Relaxed crystal structures

Sn2O (Ibam), relaxed in r2SCAN:
{"group": "Ibam", "cell": {"a": 9.088, "b": 4.956, "c": 5.414}, "sites": [["O", "4a", 0, 0, 0.25], ["Sn", "8j", 0.1226, 0.2775, 0]]}

Sn3As2O (Cm), relaxed in r2SCAN:
{"group": "Im", "cell": {"a": 13.205, "b": 3.871, "c": 5.629, "beta": 79.67}, "sites": [["O", "2a", 0.065, 0, 0.11], ["As", "2a", 0.3488, 0, -0.0488], ["As", "2a", 0.6634, 0, 0.0363], ["Sn", "2a", -0.0091, 0, 0.4711], ["Sn", "2a", 0.3096, 0, 0.4736], ["Sn", "2a", 0.65, 0, 0.5353]]}

Sn6Sb4OTe (Cm), relaxed in r2SCAN:
{"group": "Cm", "cell": {"a": 7.301, "b": 12.632, "c": 7.793, "beta": 106.14}, "sites": [["O", "2a", 0.064, 0, 0.19], ["Te", "2a", 0.018, 0.5, 0.5684], ["Sb", "4b", 0.0162, 0.3355, 0.0601], ["Sb", "4b", 0.0156, 0.1687, 0.5609], ["Sn", "2a", 0.8058, 0, 0.2761], ["Sn", "4b", 0.2238, 0.1459, 0.272], ["Sn", "2a", 0.2491, 0, 0.7836], ["Sn", "4b", 0.7536, 0.1744, 0.7898]]}

Sn6As4OS (Cm), relaxed in r2SCAN:
{"group": "Cm", "cell": {"a": 6.846, "b": 11.844, "c": 7.307, "beta": 105.91}, "sites": [["O", "2a", 0.064, 0, 0.19], ["S", "2a", 0.0121, 0.5, 0.5854], ["As", "4b", 0.017, 0.3349, 0.0685], ["As", "4b", 0.0185, 0.1675, 0.5663], ["Sn", "2a", 0.7899, 0, 0.285], ["Sn", "4b", 0.2331, 0.1548, 0.2833], ["Sn", "2a", 0.2524, 0, 0.7888], ["Sn", "4b", 0.7448, 0.1691, 0.7884]]}

Sn6As4OS (P1), relaxed in r2SCAN:
{"group": "P1", "cell": {"a": 6.822, "b": 6.907, "c": 7.318, "alpha": 95.89, "beta": 99.41, "gamma": 120.31}, "sites": [["O", "1a", 0.064, 0.064, 0.19], ["S", "1a", 0.5066, 0.5204, 0.5866], ["As", "1a", 0.6823, 0.3629, 0.0694], ["As", "1a", 0.3437, 0.6862, 0.0703], ["As", "1a", 0.8453, 0.1886, 0.5636], ["As", "1a", 0.1883, 0.8631, 0.5728], ["Sn", "1a", 0.7894, 0.7846, 0.2843], ["Sn", "1a", 0.0811, 0.3792, 0.2832], ["Sn", "1a", 0.3918, 0.0723, 0.2801], ["Sn", "1a", 0.2535, 0.249, 0.7894], ["Sn", "1a", 0.5806, 0.909, 0.7903], ["Sn", "1a", 0.9138, 0.5682, 0.7834]]}

Sn6As4OS (Pm), relaxed in r2SCAN:
{"group": "Pm", "cell": {"a": 13.155, "b": 3.946, "c": 5.628, "beta": 85.29}, "sites": [["O", "1a", 0.068, 0, 0.12], ["S", "1b", 0.5249, 0.5, 0.4507], ["As", "1b", 0.163, 0.5, 0.5671], ["As", "1a", 0.3469, 0, 1.0241], ["As", "1a", 0.6742, 0, 0.9235], ["As", "1b", 0.8516, 0.5, 0.3897], ["Sn", "1a", 0.9903, 0, 0.4595], ["Sn", "1b", 0.1483, 0.5, 0.063], ["Sn", "1a", 0.3064, 0, 0.5384], ["Sn", "1b", 0.4911, 0.5, -0.0077], ["Sn", "1a", 0.6611, 0, 0.4301], ["Sn", "1b", 0.8171, 0.5, 0.9015]]}

Sn9As6OS2 (P31m), relaxed in r2SCAN:
{"group": "P31m", "cell": {"a": 7.02, "c": 10.038}, "sites": [["O", "1a", 0, 0, 0.0482], ["S", "2b", "1/3", "2/3", -0.0407], ["Sn", "3c", 0.2933, 0, 0.1207], ["As", "3c", 0.6691, 0, 0.3086], ["Sn", "1a", 0, 0, 0.4556], ["Sn", "2b", "1/3", "2/3", 0.46], ["As", "3c", 0.3392, 0, 0.6363], ["Sn", "3c", 0.6558, 0, 0.7915]]}

Sn9As6OS2 (P1), relaxed in r2SCAN:
{"group": "P1", "cell": {"a": 7.164, "b": 7.033, "c": 10.913, "alpha": 82.32, "beta": 88.08, "gamma": 120.62}, "sites": [["O", "1a", 1.0227, 0.1096, 0.0603], ["S", "1a", 0.4564, 0.7845, 0.9793], ["S", "1a", 0.8234, 0.516, 0.9787], ["Sn", "1a", 0.3149, 0.1037, 0.093], ["Sn", "1a", 1.0437, 0.3943, 0.1276], ["Sn", "1a", 0.7396, 0.7869, 0.1271], ["As", "1a", 0.6958, 0.0331, 0.3156], ["As", "1a", 0.0365, 0.7106, 0.3078], ["As", "1a", 0.3618, 0.3616, 0.309], ["Sn", "1a", 0, -0.0071, 0.4409], ["Sn", "1a", 0.3294, 0.6579, 0.4372], ["Sn", "1a", 0.6667, 0.333, 0.4355], ["As", "1a", 0.3115, -0.0507, 0.6492], ["As", "1a", -0.0052, 0.2564, 0.6709], ["As", "1a", 0.629, 0.5832, 0.6474], ["Sn", "1a", 0.6097, -0.1102, 0.7582], ["Sn", "1a", -0.0499, 0.5701, 0.7567], ["Sn", "1a", 0.2968, 0.2179, 0.8008]]}

Sn9As6OS2 (Cm), relaxed in r2SCAN:
{"group": "Cm", "cell": {"a": 7.605, "b": 11.8, "c": 9.894, "beta": 91.77}, "sites": [["Sn", "2a", 0, 0, 0], ["Sn", "2a", 0.2373, 0, 0.4118], ["Sn", "2a", 0.5332, 0, 0.7327], ["Sn", "4b", 0.0317, 0.169, 0.7567], ["Sn", "4b", 0.249, 0.3315, 0.396], ["Sn", "4b", 0.3943, 0.1496, 0.0811], ["As", "2a", 0.5412, 0, 0.2722], ["As", "2a", 0.8264, 0, 0.5856], ["As", "4b", 0.0539, 0.1594, 0.2601], ["As", "4b", 0.3262, 0.1773, 0.6076], ["O", "2a", 0.2803, 0, 0.9927], ["S", "4b", 0.1426, 0.3431, 0.91]]}

Sn9As6OSe2 (Cm), relaxed in r2SCAN:
{"group": "Cm", "cell": {"a": 7.561, "b": 11.805, "c": 10.18, "beta": 92.49}, "sites": [["Sn", "2a", 0, 0, 0], ["Sn", "2a", 0.2377, 0, 0.4323], ["Sn", "2a", 0.5303, 0, 0.7532], ["Sn", "4b", 0.032, 0.1646, 0.7676], ["Sn", "4b", 0.2457, 0.3309, 0.4184], ["Sn", "4b", 0.3841, 0.1514, 0.109], ["As", "2a", 0.5395, 0, 0.2967], ["As", "2a", 0.8205, 0, 0.606], ["As", "4b", 0.0522, 0.1607, 0.2888], ["As", "4b", 0.3282, 0.1773, 0.6276], ["O", "2a", 0.2817, 0, 1.0184], ["Se", "4b", 0.1544, 0.3335, 0.9417]]}

Sn9Sb6OSe2 (Cm), relaxed in r2SCAN:
{"group": "Cm", "cell": {"a": 8.056, "b": 12.431, "c": 10.476, "beta": 92.65}, "sites": [["Sn", "2a", 0, 0, 0], ["Sn", "2a", 0.2246, 0, 0.4275], ["Sn", "2a", 0.5256, 0, 0.7506], ["Sn", "4b", 0.0217, 0.1691, 0.7822], ["Sn", "4b", 0.2334, 0.3292, 0.4099], ["Sn", "4b", 0.3716, 0.1447, 0.0857], ["Sb", "2a", 0.526, 0, 0.2856], ["Sb", "2a", 0.8193, 0, 0.6044], ["Sb", "4b", 0.036, 0.1575, 0.2698], ["Sb", "4b", 0.3137, 0.177, 0.6304], ["O", "2a", 0.2656, 0, 0.0055], ["Se", "4b", 0.1324, 0.3454, 0.9314]]}

Sn9Bi6OSe2 (Cm), relaxed in r2SCAN:
{"group": "Cm", "cell": {"a": 8.312, "b": 12.667, "c": 10.722, "beta": 92.75}, "sites": [["Sn", "2a", 0, 0, 0], ["Sn", "2a", 0.2166, 0, 0.4405], ["Sn", "2a", 0.5167, 0, 0.7671], ["Sn", "4b", 0.0167, 0.1752, 0.8049], ["Sn", "4b", 0.2252, 0.329, 0.424], ["Sn", "4b", 0.3592, 0.1414, 0.0903], ["Bi", "2a", 0.5174, 0, 0.2972], ["Bi", "2a", 0.8095, 0, 0.6201], ["Bi", "4b", 0.0274, 0.1578, 0.2841], ["Bi", "4b", 0.3013, 0.1789, 0.6478], ["O", "2a", 0.2579, 0, 0.0118], ["Se", "4b", 0.1178, 0.3494, 0.9448]]}

Sn9Sb6OSe2 (P31m), relaxed in r2SCAN:
{"group": "P31m", "cell": {"a": 7.402, "c": 12.127}, "sites": [["O", "1a", 0, 0, 0.0426], ["Se", "2b", "1/3", "2/3", -0.0054], ["Sn", "3c", 0.2908, 0, 0.0897], ["Sb", "3c", 0.6607, 0, 0.2916], ["Sn", "1a", 0, 0, 0.3994], ["Sn", "2b", "1/3", "2/3", 0.4099], ["Sn", "1a", 0, 0, 0.6317], ["Sn", "2b", "1/3", "2/3", 0.6447], ["Sb", "3c", 0.3252, 0, 0.7524]]}

Sn9Sb6OSe2 (P1), relaxed in r2SCAN:
{"group": "P1", "cell": {"a": 7.614, "b": 7.472, "c": 11.36, "alpha": 82.83, "beta": 87.31, "gamma": 120.48}, "sites": [["O", "1a", 0.0194, 0.1003, 0.0594], ["Se", "1a", 0.4574, 0.7956, 0.9866], ["Se", "1a", 0.8098, 0.4983, 0.9854], ["Sn", "1a", 0.3027, 0.1043, 0.0793], ["Sn", "1a", 0.0374, 0.3707, 0.1226], ["Sn", "1a", 0.751, 0.797, 0.1218], ["Sb", "1a", 0.693, 0.0295, 0.3179], ["Sb", "1a", 0.04, 0.7095, 0.3046], ["Sb", "1a", 0.3625, 0.3619, 0.3049], ["Sn", "1a", 0.0006, 0.9925, 0.443], ["Sn", "1a", 0.3242, 0.6522, 0.4415], ["Sn", "1a", 0.6667, 0.3371, 0.4355], ["Sb", "1a", 0.3135, 0.9531, 0.6472], ["Sb", "1a", 0.9991, 0.2567, 0.6699], ["Sb", "1a", 0.6279, 0.5825, 0.6462], ["Sn", "1a", 0.6077, 0.8913, 0.7635], ["Sn", "1a", 0.948, 0.5701, 0.761], ["Sn", "1a", 0.2968, 0.2201, 0.8048]]}
